Relaxed crystal structures

MnCdBi (P4/nmm), relaxed in r2SCAN:
{"group": "P4/nmm", "origin": 2, "cell": {"a": 4.585, "c": 6.779}, "sites": [["Mn", "2a", 0.75, 0.25, 0], ["Cd", "2c", 0.25, 0.25, 0.2774], ["Bi", "2c", 0.25, 0.25, 0.7257]]}

MnZnAs (P21/m), relaxed in r2SCAN:
{"group": "P2_1/m", "cell": {"a": 4.119, "b": 4.011, "c": 5.914, "beta": 92.02}, "sites": [["Mn", "2e", 0.238, 0.25, 0.499], ["Zn", "2e", 0.7471, 0.25, 0.1896], ["As", "2e", 0.723, 0.25, 0.7712]]}

MnZnBi (P21/m), relaxed in r2SCAN:
{"group": "P2_1/m", "cell": {"a": 4.427, "b": 4.338, "c": 6.445, "beta": 91.89}, "sites": [["Mn", "2e", 0.2271, 0.25, 0.4988], ["Zn", "2e", 0.7337, 0.25, 0.2546], ["Bi", "2e", 0.7262, 0.25, 0.8024]]}

MnCdSb (P4/nmm), relaxed in r2SCAN:
{"group": "P4/nmm", "origin": 2, "cell": {"a": 4.485, "c": 6.593}, "sites": [["Mn", "2a", 0.75, 0.25, 0], ["Cd", "2c", 0.25, 0.25, 0.3019], ["Sb", "2c", 0.25, 0.25, 0.7415]]}
